Relaxed structures from a DFT study of these cases:
- HfCl4 adsorbed on a full inhibitor layer of ethanol (bound by EtOH + OH* → C2H5O* + H2O; 4.1 per nm²) on amorphous TiO2 with 4.1 OH per nm²
- the reaction [C2H5O]* + HfCl4 → Cl* + [C2H5O]HfCl3 at a full inhibitor layer of ethanol (bound by EtOH + OH* → C2H5O* + H2O; 4.1 per nm²) on amorphous TiO2 with 4.1 OH per nm²
- HfCl4 adsorbed on a full inhibitor layer of ethanol (bound by EtOH + OH* → C2H5O* + H2O; 4.1 per nm²), less one molecule per cell, on amorphous TiO2 with 4.1 OH per nm²
- the reaction O-H* + HfCl4 → O-HfCl3* + HCl at a full inhibitor layer of ethanol (bound by EtOH + OH* → C2H5O* + H2O; 4.1 per nm²), less one molecule per cell, on amorphous TiO2 with 4.1 OH per nm²
- the reaction [C2H5O]* + HfCl4 → Cl* + [C2H5O]HfCl3 at a full inhibitor layer of ethanol (bound by EtOH + OH* → C2H5O* + H2O; 4.1 per nm²), less one molecule per cell, on amorphous TiO2 with 4.1 OH per nm²

They can include metastable forms and reference structures, such as a clean host or a free molecule. Learned potentials proposed many of the starting structures, and made any amorphous part.

A slab (C12Cl4H30HfO75Ti36), relaxed in r2SCAN+rVV10 with the first 47 atoms held:
158
Lattice="13 0 0 -6.5 11.2583 0 0 0 27.5" pbc="T T F"
O 7.145 3.862 6
O -3.152 5.491 6.403
O 4.19 3.112 6.476
O 3.922 0.177 6.751
Ti 8.773 4.061 6.781
O -2.293 8.465 6.923
O 9.6 2.466 7.042
Ti 5.65 3.967 7.069
Ti -2.344 6.75 7.476
Ti 3.905 1.723 7.724
O 5.365 5.664 7.66
Ti -2.189 10.043 7.885
O -0.652 6.258 7.987
Ti 9.406 1.253 8.396
O 8.118 4.448 8.43
O 4.618 8.38 8.356
O 4.009 11.092 8.418
O 5.609 2.754 8.466
O 7.615 0.843 8.588
O 2.293 1.978 8.579
O -0.467 9.516 8.633
O -3.709 9.711 8.83
Ti 5.281 6.845 9.042
O 4.681 0.531 9.054
O -3.212 6.684 9.059
O 7.301 7.459 9.077
O 1.489 4.777 9.332
O 6.505 10.214 9.357
Ti 4.756 9.804 9.48
Ti 6.247 1.338 9.596
Ti 8.244 5.801 9.605
Ti 0.101 5.889 9.558
Ti -5.105 9.102 9.731
O 9.809 2.031 9.945
O 3.756 6.204 9.909
Ti 1.299 1.832 10.098
Ti 0.307 9.35 10.187
O 2.165 9.78 10.227
O -0.526 1.768 10.281
O 6.402 5.481 10.282
O 0.693 7.411 10.531
Ti 2.87 4.807 10.566
O -1.097 5.112 10.661
O 4.293 3.589 10.766
O 5.373 8.192 10.752
O -0.17 11.157 10.923
O 1.778 0.325 10.963
O 6.811 2.572 11.072
Ti 10.991 1.41 11.204
O 8.902 5.033 11.155
O -1.389 8.993 11.239
O 1.802 3.082 11.324
O 4.404 10.704 11.293
Ti 5.823 4.238 11.411
O -4.365 8.803 11.431
Ti -2.446 4.942 11.824
Ti 2.658 10.09 11.911
O 10.731 3.054 12.138
O 2.034 5.456 12.138
O 8.835 0.703 12.201
O 4.761 5.683 12.347
Ti -2.793 8.623 12.308
Ti 1.476 7.277 12.375
Ti 5.028 7.576 12.4
O 3.153 8.233 12.441
O 0.931 9.375 12.382
O -2.46 6.777 12.504
Ti 2.164 0.094 12.713
Ti 7.505 1.818 12.675
Ti -0.702 10.416 12.67
O -2.68 10.618 12.759
O 6.808 7.201 12.944
O 11.956 1.189 13.112
Ti 1.899 3.47 13.183
O 6.323 3.936 13.292
O 6.272 0.763 13.418
O 2.203 1.669 13.511
O -5.629 10.34 13.587
O -2.183 4.767 13.779
O 0.509 7.042 13.771
Ti -1.391 2.999 13.854
O 5.313 8.975 13.917
O -1.151 9.065 13.923
O 0.318 3.619 13.982
Ti 7.407 8.444 14.048
O 8.406 2.686 14.086
Ti 4.792 4.978 14.147
O -3.724 8.219 14.09
Ti 5.442 10.904 14.136
O 3.328 3.985 14.22
Ti -2.87 6.449 14.355
O 3.534 10.886 14.462
O 4.3 6.72 14.598
O 8.54 5.739 14.812
Ti 7.516 4.263 14.933
Ti -0.119 8.262 15.237
O 1.371 9.302 15.225
H 5.043 1.117 15.383
O 10.862 2.464 15.375
O 5.947 4.834 15.598
O -1.632 6.728 15.711
O 6.841 8.043 15.748
O 7.742 0.647 15.782
Ti 9.108 2.054 15.808
Ti 5.038 7.865 15.759
O 6.062 11.211 15.758
H 1.705 1.65 15.858
Ti 2.599 10.382 15.919
H 5.732 2.587 16.095
H -5.087 10.473 16.226
C 5.487 1.541 16.281
H -2.547 10.365 16.253
O 8.284 3.469 16.47
H -3.026 8.717 16.64
O 3.822 9.042 16.582
O -1.003 9.083 16.6
C -5.822 11.179 16.633
C 6.674 0.742 16.762
C 1.294 1.292 16.801
H -2.027 4.211 16.822
Cl 1.53 6.762 16.75
C -2.308 9.507 16.899
H -0.131 10.979 16.978
O 9.746 0.719 17.088
H 4.738 1.541 17.078
H -0.369 4.795 17.063
C -1.861 6.341 17.099
H 0.563 2.016 17.162
H 7.494 6.281 17.326
H -2.93 6.46 17.311
C -1.41 4.928 17.358
H 2.104 1.234 17.533
O 4.792 6.891 17.452
H 11.547 1.541 17.625
H -6.173 10.77 17.587
H 7.088 1.174 17.68
H -1.306 7.055 17.706
H 5.429 4.974 17.835
C 10.775 0.907 18.067
C 5.578 5.963 18.265
C 7.035 6.342 18.31
Hf 3.189 7.918 18.345
H 4.707 11.188 18.29
H -1.493 4.725 18.428
C -2.443 9.873 18.364
Cl 1.61 9.746 18.485
H -3.467 10.185 18.581
H -1.768 10.687 18.634
H 7.16 7.354 18.701
H 7.548 5.646 18.977
H -2.205 9.018 18.998
H 9.741 2.503 19.086
C 10.194 1.534 19.313
H 5.145 5.985 19.267
H 9.437 0.885 19.753
Cl 4.758 8.985 19.792
Cl 2.468 6.35 19.96
H 10.984 1.69 20.05

A slab (C12Cl4H30HfO75Ti36), relaxed in r2SCAN+rVV10 with the first 47 atoms held:
158
Lattice="13 0 0 -6.5 11.2583 0 0 0 27.5" pbc="T T F"
O 7.145 3.862 6
O -3.152 5.491 6.403
O 4.19 3.112 6.476
O 3.922 0.177 6.751
Ti 8.773 4.061 6.781
O -2.293 8.465 6.923
O 9.6 2.466 7.042
Ti 5.65 3.967 7.069
Ti -2.344 6.75 7.476
Ti 3.905 1.723 7.724
O 5.365 5.664 7.66
Ti -2.189 10.043 7.885
O -0.652 6.258 7.987
Ti 9.406 1.253 8.396
O 8.118 4.448 8.43
O 4.618 8.38 8.356
O 4.009 11.092 8.418
O 5.609 2.754 8.466
O 7.615 0.843 8.588
O 2.293 1.978 8.579
O -0.467 9.516 8.633
O -3.709 9.711 8.83
Ti 5.281 6.845 9.042
O 4.681 0.531 9.054
O -3.212 6.684 9.059
O 7.301 7.459 9.077
O 1.489 4.777 9.332
O 6.505 10.214 9.357
Ti 4.756 9.804 9.48
Ti 6.247 1.338 9.596
Ti 8.244 5.801 9.605
Ti 0.101 5.889 9.558
Ti -5.105 9.102 9.731
O 9.809 2.031 9.945
O 3.756 6.204 9.909
Ti 1.299 1.832 10.098
Ti 0.307 9.35 10.187
O 2.165 9.78 10.227
O -0.526 1.768 10.281
O 6.402 5.481 10.282
O 0.693 7.411 10.531
Ti 2.87 4.807 10.566
O -1.097 5.112 10.661
O 4.293 3.589 10.766
O 5.373 8.192 10.752
O -0.17 11.157 10.923
O 1.778 0.325 10.963
O 6.805 2.598 11.112
Ti 10.994 1.396 11.194
O 8.897 5.031 11.152
O 4.384 10.722 11.241
O 1.792 3.085 11.329
O -1.342 8.967 11.324
Ti 5.795 4.269 11.45
O -4.454 8.754 11.455
Ti -2.445 4.906 11.806
Ti 2.681 10.056 11.919
O 1.983 5.462 12.124
O 10.688 3.03 12.153
Ti -2.854 8.59 12.243
O 8.855 0.658 12.273
O 4.68 5.657 12.326
Ti 1.48 7.284 12.388
Ti 5.074 7.598 12.394
O 3.144 8.193 12.403
O 0.948 9.371 12.405
O -2.445 6.763 12.456
Ti 2.267 0.176 12.728
Ti 7.523 1.795 12.666
Ti -0.684 10.424 12.717
O -2.645 10.523 12.781
O 6.845 7.047 12.91
O 11.941 1.185 13.104
Ti 1.897 3.514 13.2
O 6.213 0.822 13.376
O 6.206 4.004 13.43
O 5.608 9.14 13.362
O 2.392 1.758 13.514
O -2.122 4.774 13.743
O -5.411 10.446 13.682
Ti -1.429 2.973 13.865
O 0.589 7.068 13.87
Ti 7.418 8.435 13.851
O 0.307 3.54 14.001
O -3.655 8.203 14.022
O 8.316 2.715 14.094
Ti 4.727 5.126 14.141
Ti 5.573 10.893 14.089
O 3.226 4.185 14.284
Ti -2.869 6.434 14.298
O -0.881 9.372 14.271
O 4.445 6.946 14.479
O 3.719 10.592 14.455
O 8.589 5.626 14.827
Ti 7.418 4.294 15.004
Ti 0.024 8.254 15.326
O 10.729 2.503 15.362
H 5.076 0.531 15.494
O 6.86 8.052 15.542
O 1.725 8.96 15.515
O -1.584 6.748 15.587
O 12.636 0.034 15.722
O 7.901 0.382 15.652
O 5.932 5.256 15.667
Ti 9.003 1.96 15.788
H 1.905 1.507 15.948
H 5.749 2.117 15.879
Ti 2.976 10.102 16.024
Ti 5.306 7.313 16.064
H 0.194 4.844 16.205
H -5.115 10.351 16.228
C 5.594 1.105 16.26
O 8.078 3.34 16.481
H -2.316 5.009 16.451
C -5.793 11.107 16.634
C 6.883 0.44 16.687
C -1.647 5.838 16.718
O 4.324 8.839 16.721
H -2.718 10.118 16.84
C 1.442 1.151 16.87
O 9.837 0.639 17.021
H -3.249 8.444 16.99
O -0.521 8.634 17.004
H 0.186 10.668 16.982
H 4.949 1.189 17.138
C -0.277 5.322 17.065
H 0.771 1.926 17.242
Cl 3.062 6.205 17.154
H 0.367 6.128 17.419
H 8.193 6.269 17.378
H 11.608 1.569 17.476
H -2.104 6.38 17.549
C -2.79 9.274 17.529
H 7.303 0.948 17.566
H 2.225 0.996 17.616
H 6.786 10.704 17.561
H -0.355 4.588 17.871
C 10.832 0.996 17.989
O 5.712 7.027 17.974
C -1.411 8.91 18.049
H 6.16 5.034 18.219
H 11.276 0.079 18.376
C 7.945 6.244 18.441
H -3.447 9.551 18.357
C 6.469 5.997 18.637
Cl 2.119 9.545 18.613
H -0.996 9.74 18.638
H 9.757 2.719 18.732
H -1.453 8.047 18.727
Hf 3.998 8.001 18.716
H 8.517 5.44 18.909
H 8.236 7.195 18.889
C 10.204 1.795 19.109
H 9.43 1.212 19.609
H 6.201 6.017 19.696
H 10.964 2.06 19.847
Cl 5.471 9.4 19.956
Cl 3.328 6.658 20.528

A slab (C12H30O75Ti36), relaxed in r2SCAN+rVV10 with the first 47 atoms held:
153
Lattice="13 0 0 -6.5 11.2583 0 0 0 27.5" pbc="T T F"
O 7.145 3.862 6
O -3.152 5.491 6.403
O 4.19 3.112 6.476
O 3.922 0.177 6.751
Ti 8.773 4.061 6.781
O -2.293 8.465 6.923
O 9.6 2.466 7.042
Ti 5.65 3.967 7.069
Ti -2.344 6.75 7.476
Ti 3.905 1.723 7.724
O 5.365 5.664 7.66
Ti -2.189 10.043 7.885
O -0.652 6.258 7.987
Ti 9.406 1.253 8.396
O 8.118 4.448 8.43
O 4.618 8.38 8.356
O 4.009 11.092 8.418
O 5.609 2.754 8.466
O 7.615 0.843 8.588
O 2.293 1.978 8.579
O -0.467 9.516 8.633
O -3.709 9.711 8.83
Ti 5.281 6.845 9.042
O 4.681 0.531 9.054
O -3.212 6.684 9.059
O 7.301 7.459 9.077
O 1.489 4.777 9.332
O 6.505 10.214 9.357
Ti 4.756 9.804 9.48
Ti 6.247 1.338 9.596
Ti 8.244 5.801 9.605
Ti 0.101 5.889 9.558
Ti -5.105 9.102 9.731
O 9.809 2.031 9.945
O 3.756 6.204 9.909
Ti 1.299 1.832 10.098
Ti 0.307 9.35 10.187
O 2.165 9.78 10.227
O -0.526 1.768 10.281
O 6.402 5.481 10.282
O 0.693 7.411 10.531
Ti 2.87 4.807 10.566
O -1.097 5.112 10.661
O 4.293 3.589 10.766
O 5.373 8.192 10.752
O -0.17 11.157 10.923
O 1.778 0.325 10.963
O 6.796 2.59 11.057
O 8.905 5.026 11.149
Ti 10.99 1.401 11.189
O 1.8 3.08 11.329
O -1.363 8.972 11.309
O 4.397 10.713 11.268
Ti 5.805 4.264 11.445
O -4.399 8.736 11.43
Ti -2.448 4.918 11.819
Ti 2.669 10.093 11.946
O 10.709 3.038 12.14
O 1.998 5.453 12.13
O 8.793 0.7 12.172
Ti -2.839 8.592 12.293
O 4.716 5.634 12.405
Ti 1.482 7.273 12.38
Ti 5.057 7.555 12.377
O 3.146 8.174 12.435
O 0.943 9.399 12.424
O -2.46 6.751 12.508
Ti 2.2 0.138 12.724
Ti 7.479 1.837 12.652
Ti -0.709 10.452 12.658
O -2.682 10.563 12.764
O 6.824 7.039 12.974
O 11.939 1.188 13.075
Ti 1.885 3.494 13.19
O 6.364 3.928 13.311
O 6.194 0.83 13.37
O 2.266 1.715 13.53
O 5.48 9.014 13.526
O -5.529 10.374 13.602
O -2.233 4.726 13.783
O 0.571 7.062 13.84
Ti -1.437 2.968 13.866
O 0.278 3.587 13.975
Ti 7.359 8.396 13.977
Ti 5.485 10.85 13.994
O 8.412 2.609 14.107
O -3.708 8.187 14.067
O -1.039 9.259 14.112
Ti 4.785 4.998 14.226
O 3.542 10.627 14.178
O 3.252 4.084 14.268
Ti -2.944 6.413 14.342
O 4.425 6.704 14.791
O 8.529 5.651 14.925
Ti 7.499 4.156 14.984
Ti -0.142 8.248 15.259
O 10.822 2.411 15.403
H 5.086 0.326 15.574
O 7.84 0.38 15.628
O -1.558 6.665 15.567
O 6.04 11.256 15.627
O 5.923 4.618 15.681
O 6.853 8.095 15.691
O 1.511 8.916 15.651
Ti 9.082 1.894 15.78
Ti 2.827 10.136 15.777
H 1.636 1.716 15.876
H 5.631 1.97 15.933
H 0.606 5.111 15.9
H -5.101 10.518 16.063
Ti 5.156 7.645 16.2
C 5.557 0.955 16.327
O 8.243 3.257 16.51
H -1.819 4.851 16.521
O 4.144 9.119 16.52
H -2.677 9.821 16.494
C -5.859 11.171 16.509
C 6.904 0.407 16.737
C -1.285 5.793 16.684
C 1.227 1.281 16.788
C 0.203 5.556 16.809
O -0.939 8.796 16.841
O 9.76 0.432 17.014
H 0.74 6.486 17.029
H -2.893 8.152 17.001
H 0.297 10.643 17.109
H 4.911 0.992 17.209
H 0.475 1.962 17.191
C -2.28 9.051 17.17
H 6.793 10.683 17.425
H 7.326 1.012 17.549
H 2.036 1.187 17.517
H 7.881 6.186 17.465
H 11.534 1.24 17.648
H 0.397 4.881 17.645
H -1.687 6.275 17.58
O 5.255 6.74 17.729
C 10.746 0.588 18.032
H 5.881 4.837 18.115
H 4.677 10.864 18.233
C 6.025 5.848 18.507
C 7.495 6.217 18.485
C -2.407 9.488 18.616
H -1.824 10.392 18.801
H 7.647 7.224 18.88
H -3.453 9.694 18.858
H 9.668 2.154 19.057
H 8.066 5.511 19.092
C 10.11 1.178 19.273
H -2.045 8.707 19.287
H 5.632 5.884 19.529
H 9.325 0.522 19.655
H 10.86 1.309 20.055

A slab (C12H30O75Ti36), relaxed in r2SCAN+rVV10 with the first 47 atoms held:
153
Lattice="13 0 0 -6.5 11.2583 0 0 0 27.5" pbc="T T F"
O 7.145 3.862 6
O -3.152 5.491 6.403
O 4.19 3.112 6.476
O 3.922 0.177 6.751
Ti 8.773 4.061 6.781
O -2.293 8.465 6.923
O 9.6 2.466 7.042
Ti 5.65 3.967 7.069
Ti -2.344 6.75 7.476
Ti 3.905 1.723 7.724
O 5.365 5.664 7.66
Ti -2.189 10.043 7.885
O -0.652 6.258 7.987
Ti 9.406 1.253 8.396
O 8.118 4.448 8.43
O 4.618 8.38 8.356
O 4.009 11.092 8.418
O 5.609 2.754 8.466
O 7.615 0.843 8.588
O 2.293 1.978 8.579
O -0.467 9.516 8.633
O -3.709 9.711 8.83
Ti 5.281 6.845 9.042
O 4.681 0.531 9.054
O -3.212 6.684 9.059
O 7.301 7.459 9.077
O 1.489 4.777 9.332
O 6.505 10.214 9.357
Ti 4.756 9.804 9.48
Ti 6.247 1.338 9.596
Ti 8.244 5.801 9.605
Ti 0.101 5.889 9.558
Ti -5.105 9.102 9.731
O 9.809 2.031 9.945
O 3.756 6.204 9.909
Ti 1.299 1.832 10.098
Ti 0.307 9.35 10.187
O 2.165 9.78 10.227
O -0.526 1.768 10.281
O 6.402 5.481 10.282
O 0.693 7.411 10.531
Ti 2.87 4.807 10.566
O -1.097 5.112 10.661
O 4.293 3.589 10.766
O 5.373 8.192 10.752
O -0.17 11.157 10.923
O 1.778 0.325 10.963
O 6.797 2.594 11.055
O 8.903 5.025 11.148
Ti 10.991 1.401 11.187
O 1.801 3.081 11.328
O -1.354 8.969 11.331
O 4.399 10.714 11.267
Ti 5.805 4.265 11.445
O -4.421 8.73 11.431
Ti -2.448 4.912 11.814
Ti 2.67 10.093 11.947
O 10.699 3.037 12.143
O 1.996 5.456 12.132
O 8.788 0.694 12.169
Ti -2.857 8.581 12.275
O 4.712 5.635 12.403
Ti 1.476 7.275 12.383
Ti 5.056 7.554 12.377
O 3.144 8.166 12.435
O 0.946 9.388 12.42
O -2.463 6.75 12.492
Ti 7.472 1.831 12.646
Ti 2.217 0.138 12.723
Ti -0.704 10.438 12.682
O -2.677 10.533 12.782
O 6.825 7.029 12.973
O 11.961 1.2 13.057
Ti 1.898 3.494 13.19
O 6.359 3.932 13.311
O 6.179 0.838 13.363
O 2.293 1.714 13.526
O 5.498 9.015 13.513
O -5.514 10.379 13.601
O -2.199 4.738 13.777
O 0.544 7.058 13.84
Ti -1.424 2.972 13.859
O 0.294 3.579 13.976
Ti 7.364 8.391 13.966
Ti 5.508 10.86 13.97
O 8.407 2.609 14.097
O -3.695 8.192 14.051
O 3.573 10.642 14.144
Ti 4.789 5.005 14.225
O -0.965 9.332 14.209
O 3.255 4.092 14.274
Ti -2.937 6.416 14.331
O 4.433 6.715 14.785
O 8.539 5.647 14.911
Ti 7.499 4.158 14.976
Ti -0.079 8.236 15.285
O 10.823 2.424 15.391
O 1.616 8.89 15.528
O 12.539 0.025 15.605
H 5.104 0.247 15.593
O 7.863 0.367 15.604
O -1.593 6.702 15.588
O 5.928 4.628 15.679
O 6.871 8.087 15.68
Ti 2.87 10.14 15.744
Ti 9.086 1.898 15.767
H 1.653 1.71 15.877
H 5.618 1.905 15.941
H 0.487 5.029 15.894
H -5.12 10.514 16.051
Ti 5.171 7.649 16.195
C 5.573 0.888 16.337
O 8.242 3.256 16.501
H -1.955 4.865 16.47
O 4.191 9.141 16.512
C -5.869 11.176 16.496
H -2.953 9.867 16.558
C 6.94 0.373 16.722
C -1.38 5.775 16.675
C 1.237 1.275 16.785
C 0.091 5.452 16.817
O 9.773 0.447 17
H -3.388 8.206 16.96
O -0.634 8.674 16.975
H 0.668 6.341 17.092
H 0.37 10.606 17.093
H 4.944 0.911 17.231
H 0.495 1.965 17.191
C -2.986 9.135 17.366
H 6.769 10.688 17.407
H 7.358 0.986 17.531
H 2.043 1.165 17.515
H 7.862 6.127 17.475
H 11.559 1.242 17.615
H 0.228 4.723 17.619
H -1.78 6.236 17.582
O 5.25 6.745 17.727
C -1.597 8.949 17.949
C 10.755 0.621 18.017
H 5.828 4.824 18.103
H -3.675 9.491 18.137
H 4.665 10.896 18.258
C 5.993 5.828 18.504
C 7.47 6.164 18.493
H -1.295 9.867 18.476
H -1.597 8.149 18.702
H 7.641 7.166 18.891
H 9.712 2.251 18.978
H 8.021 5.443 19.101
C 10.126 1.271 19.231
H 5.594 5.866 19.524
H 9.321 0.652 19.63
H 10.875 1.41 20.014

A slab (C12Cl4H30HfO75Ti36), relaxed in r2SCAN+rVV10 with the first 47 atoms held:
158
Lattice="13 0 0 -6.5 11.2583 0 0 0 27.5" pbc="T T F"
O 7.145 3.862 6
O -3.152 5.491 6.403
O 4.19 3.112 6.476
O 3.922 0.177 6.751
Ti 8.773 4.061 6.781
O -2.293 8.465 6.923
O 9.6 2.466 7.042
Ti 5.65 3.967 7.069
Ti -2.344 6.75 7.476
Ti 3.905 1.723 7.724
O 5.365 5.664 7.66
Ti -2.189 10.043 7.885
O -0.652 6.258 7.987
Ti 9.406 1.253 8.396
O 8.118 4.448 8.43
O 4.618 8.38 8.356
O 4.009 11.092 8.418
O 5.609 2.754 8.466
O 7.615 0.843 8.588
O 2.293 1.978 8.579
O -0.467 9.516 8.633
O -3.709 9.711 8.83
Ti 5.281 6.845 9.042
O 4.681 0.531 9.054
O -3.212 6.684 9.059
O 7.301 7.459 9.077
O 1.489 4.777 9.332
O 6.505 10.214 9.357
Ti 4.756 9.804 9.48
Ti 6.247 1.338 9.596
Ti 8.244 5.801 9.605
Ti 0.101 5.889 9.558
Ti -5.105 9.102 9.731
O 9.809 2.031 9.945
O 3.756 6.204 9.909
Ti 1.299 1.832 10.098
Ti 0.307 9.35 10.187
O 2.165 9.78 10.227
O -0.526 1.768 10.281
O 6.402 5.481 10.282
O 0.693 7.411 10.531
Ti 2.87 4.807 10.566
O -1.097 5.112 10.661
O 4.293 3.589 10.766
O 5.373 8.192 10.752
O -0.17 11.157 10.923
O 1.778 0.325 10.963
O 6.804 2.595 11.118
Ti 10.994 1.397 11.196
O 8.901 5.034 11.153
O 4.38 10.724 11.239
O 1.793 3.084 11.329
O -1.349 8.969 11.308
Ti 5.795 4.269 11.452
O -4.443 8.752 11.455
Ti -2.443 4.91 11.811
Ti 2.679 10.056 11.918
O 1.986 5.459 12.125
O 10.693 3.031 12.155
O 8.854 0.661 12.28
O 4.683 5.657 12.33
Ti -2.846 8.595 12.252
Ti 1.479 7.283 12.386
Ti 5.071 7.6 12.395
O 3.144 8.2 12.407
O 0.944 9.379 12.403
O -2.438 6.765 12.467
Ti 2.259 0.18 12.729
Ti 7.528 1.803 12.678
Ti -0.689 10.44 12.693
O -2.648 10.54 12.764
O 6.843 7.053 12.911
O 11.923 1.174 13.119
Ti 1.897 3.517 13.2
O 6.221 0.819 13.385
O 6.217 4.006 13.433
O 5.599 9.144 13.366
O 2.386 1.762 13.518
O -5.417 10.446 13.683
O -2.132 4.769 13.752
Ti -1.434 2.969 13.872
O 0.589 7.071 13.858
Ti 7.418 8.439 13.853
O 0.302 3.537 13.995
O -3.658 8.203 14.03
O 8.32 2.711 14.113
Ti 4.734 5.126 14.145
Ti 5.56 10.886 14.11
O -0.926 9.335 14.21
O 3.231 4.186 14.283
Ti -2.863 6.436 14.309
O 4.443 6.944 14.486
O 3.704 10.575 14.495
O 8.596 5.633 14.839
Ti 7.426 4.298 15.016
Ti -0.022 8.275 15.31
O 10.735 2.492 15.375
H 5.108 0.61 15.502
O 6.85 8.058 15.54
O -1.557 6.738 15.585
O 1.662 8.962 15.603
O 12.651 0.02 15.736
O 7.895 0.391 15.692
O 5.941 5.257 15.672
Ti 9.008 1.962 15.81
H 5.779 2.18 15.949
H 1.921 1.487 15.961
Ti 5.301 7.317 16.074
Ti 2.953 10.1 16.063
H 0.174 4.782 16.162
H -5.099 10.325 16.226
C 5.609 1.158 16.297
O 8.096 3.355 16.496
H -2.305 5.094 16.602
H -2.364 10.052 16.621
C -5.773 11.082 16.641
C 6.885 0.474 16.735
O 4.311 8.838 16.735
C -1.574 5.895 16.767
C 1.469 1.12 16.884
O -0.78 8.785 16.898
O 9.84 0.631 17.045
C -0.2 5.339 17.023
H -2.802 8.393 16.997
H 0.172 10.711 17.049
H 4.942 1.223 17.16
Cl 3.129 6.178 17.19
C -2.086 9.19 17.243
H 0.807 1.892 17.277
H 0.504 6.14 17.256
H 8.267 6.443 17.322
H 11.614 1.564 17.483
H 2.263 0.95 17.616
H 7.316 0.99 17.604
H -1.918 6.51 17.602
H 6.807 10.673 17.567
H -0.225 4.675 17.89
C 10.847 0.985 18.003
O 5.754 7.07 17.98
H 6.343 5.12 18.264
H 11.3 0.067 18.376
C 8.051 6.449 18.392
C 6.6 6.113 18.644
Hf 4.032 8.008 18.744
C -2.168 9.533 18.716
Cl 2.118 9.51 18.652
H 9.773 2.697 18.773
H 8.291 7.435 18.793
H 8.687 5.706 18.878
H -3.183 9.845 18.975
H -1.481 10.343 18.966
C 10.23 1.772 19.137
H -1.905 8.669 19.329
H 9.465 1.182 19.644
H 6.366 6.147 19.711
H 10.998 2.036 19.866
Cl 5.492 9.426 19.975
Cl 3.417 6.643 20.557

A slab (C10ClH25O74Ti36), relaxed in r2SCAN+rVV10 with the first 47 atoms held:
146
Lattice="13 0 0 -6.5 11.2583 0 0 0 27.5" pbc="T T F"
O 7.145 3.862 6
O -3.152 5.491 6.403
O 4.19 3.112 6.476
O 3.922 0.177 6.751
Ti 8.773 4.061 6.781
O -2.293 8.465 6.923
O 9.6 2.466 7.042
Ti 5.65 3.967 7.069
Ti -2.344 6.75 7.476
Ti 3.905 1.723 7.724
O 5.365 5.664 7.66
Ti -2.189 10.043 7.885
O -0.652 6.258 7.987
Ti 9.406 1.253 8.396
O 8.118 4.448 8.43
O 4.618 8.38 8.356
O 4.009 11.092 8.418
O 5.609 2.754 8.466
O 7.615 0.843 8.588
O 2.293 1.978 8.579
O -0.467 9.516 8.633
O -3.709 9.711 8.83
Ti 5.281 6.845 9.042
O 4.681 0.531 9.054
O -3.212 6.684 9.059
O 7.301 7.459 9.077
O 1.489 4.777 9.332
O 6.505 10.214 9.357
Ti 4.756 9.804 9.48
Ti 6.247 1.338 9.596
Ti 8.244 5.801 9.605
Ti 0.101 5.889 9.558
Ti -5.105 9.102 9.731
O 9.809 2.031 9.945
O 3.756 6.204 9.909
Ti 1.299 1.832 10.098
Ti 0.307 9.35 10.187
O 2.165 9.78 10.227
O -0.526 1.768 10.281
O 6.402 5.481 10.282
O 0.693 7.411 10.531
Ti 2.87 4.807 10.566
O -1.097 5.112 10.661
O 4.293 3.589 10.766
O 5.373 8.192 10.752
O -0.17 11.157 10.923
O 1.778 0.325 10.963
O 6.795 2.593 11.059
O 8.906 5.029 11.15
Ti 10.99 1.403 11.188
O 1.802 3.078 11.329
O -1.365 8.972 11.312
O 4.399 10.713 11.269
Ti 5.804 4.265 11.447
O -4.396 8.734 11.428
Ti -2.447 4.92 11.821
Ti 2.669 10.098 11.948
O 10.709 3.04 12.14
O 2.001 5.452 12.129
O 8.79 0.704 12.165
Ti -2.842 8.591 12.299
O 4.714 5.64 12.411
Ti 1.482 7.269 12.374
Ti 5.05 7.557 12.373
O 3.148 8.171 12.432
O 0.945 9.399 12.426
O -2.461 6.753 12.515
Ti 2.194 0.127 12.725
Ti 7.474 1.834 12.653
Ti -0.71 10.446 12.66
O -2.686 10.559 12.769
O 6.822 7.029 12.985
O 11.944 1.19 13.07
Ti 1.887 3.482 13.19
O 6.344 3.924 13.32
O 6.186 0.828 13.368
O 2.256 1.703 13.531
O 5.481 9.002 13.53
O -5.535 10.359 13.604
O -2.224 4.728 13.785
O 0.565 7.052 13.828
Ti -1.435 2.97 13.865
O 0.281 3.586 13.974
Ti 7.346 8.374 13.999
Ti 5.491 10.847 13.978
O 8.403 2.613 14.106
O -3.72 8.184 14.075
O -1.042 9.25 14.112
O 3.536 10.617 14.138
Ti 4.787 4.987 14.223
O 3.261 4.066 14.263
Ti -2.941 6.413 14.351
O 4.393 6.704 14.808
O 8.536 5.646 14.923
Ti 7.496 4.161 15.004
Ti -0.137 8.237 15.253
O 10.818 2.409 15.398
H 5.083 0.292 15.578
O 7.846 0.368 15.595
O -1.553 6.665 15.574
O 1.528 8.905 15.622
O 6.026 11.254 15.613
O 5.922 4.654 15.679
O 6.814 8.051 15.713
Ti 2.822 10.136 15.735
Ti 9.082 1.892 15.774
H 1.604 1.727 15.877
H 5.628 1.945 15.898
H 0.638 5.133 15.879
H -5.115 10.527 16.065
Ti 5.12 7.615 16.2
C 5.563 0.937 16.312
O 8.243 3.25 16.509
H -1.78 4.839 16.515
O 4.174 9.108 16.453
C -5.88 11.176 16.506
H -2.654 9.806 16.582
C 6.918 0.402 16.713
C -1.257 5.785 16.683
C 1.194 1.29 16.788
C 0.236 5.566 16.794
O -0.896 8.79 16.84
O 9.76 0.409 16.986
H 0.765 6.499 17.021
H -2.833 8.14 17.117
H 0.324 10.642 17.1
H 4.932 0.991 17.203
H 0.437 1.966 17.188
C -2.218 9.044 17.244
H 6.766 10.685 17.419
H 7.343 1.02 17.514
H 2.001 1.202 17.52
H 0.442 4.888 17.624
H -1.657 6.253 17.586
H 11.515 1.202 17.693
C 10.712 0.547 18.04
Cl 5.055 6.571 18.17
H 4.634 10.817 18.24
C -2.257 9.494 18.69
H -1.651 10.392 18.832
H -3.284 9.716 18.991
H 9.615 2.106 19.057
C 10.033 1.118 19.267
H -1.866 8.715 19.347
H 9.223 0.466 19.599
H 10.751 1.219 20.082

A molecule (C2Cl3H5HfO), relaxed in r2SCAN+rVV10:
12
C2Cl3H5HfO
C 1.754 -0.491 -0.409
C 0.395 -1.143 -0.305
O -0.589 -0.191 0.053
H 2.501 -1.231 -0.699
H 2.049 -0.06 0.549
H 1.745 0.302 -1.157
H 0.096 -1.589 -1.258
H 0.39 -1.929 0.455
Hf -1.748 1.177 0.547
Cl -3.512 1.233 -0.966
Cl -2.514 0.743 2.7
Cl -0.568 3.179 0.491
